Relaxed crystal structures

Tl2CdSnSe4 (Cmcm), relaxed in r2SCAN+rVV10:
{"group": "Cmcm", "cell": {"a": 11.321, "b": 6.894, "c": 11.411}, "sites": [["Tl", "8e", 0.2485, 0, 0], ["Cd", "4c", 0, 1.0085, 0.25], ["Sn", "4c", 0, 0.5089, 0.25], ["Se", "8g", 0.1745, 0.2744, 0.25], ["Se", "8f", 0, 0.7437, 0.0767]]}

Tl2MgSnSe4 (P42/mcm), relaxed in r2SCAN+rVV10:
{"group": "P4_2/mcm", "cell": {"a": 5.639, "c": 14.215}, "sites": [["Tl", "4j", 0.2556, 0.2556, 0.5], ["Mg", "2b", 0, 0, 0.25], ["Sn", "2d", 0.5, 0.5, 0.25], ["Se", "8o", 0.2544, 0.2544, 0.1362]]}

Tl2GaAlSe4 (P-4m2), relaxed in r2SCAN+rVV10:
{"group": "P-4m2", "cell": {"a": 3.834, "c": 14.017}, "sites": [["Tl", "2g", 0, 0.5, 0.7494], ["Al", "1a", 0, 0, 0], ["Ga", "1c", 0.5, 0.5, 0.5], ["Se", "2g", 0, 0.5, 0.1042], ["Se", "2g", 0, 0.5, 0.3939]]}

Tl2LuInSe4 (I-42m), relaxed in r2SCAN+rVV10:
{"group": "I-42m", "cell": {"a": 8.059, "c": 6.906}, "sites": [["Tl", "4c", 0, 0.5, 0], ["Lu", "2a", 0, 0, 0], ["In", "2b", 0, 0, 0.5], ["Se", "8i", 0.1768, 0.1768, 0.2583]]}
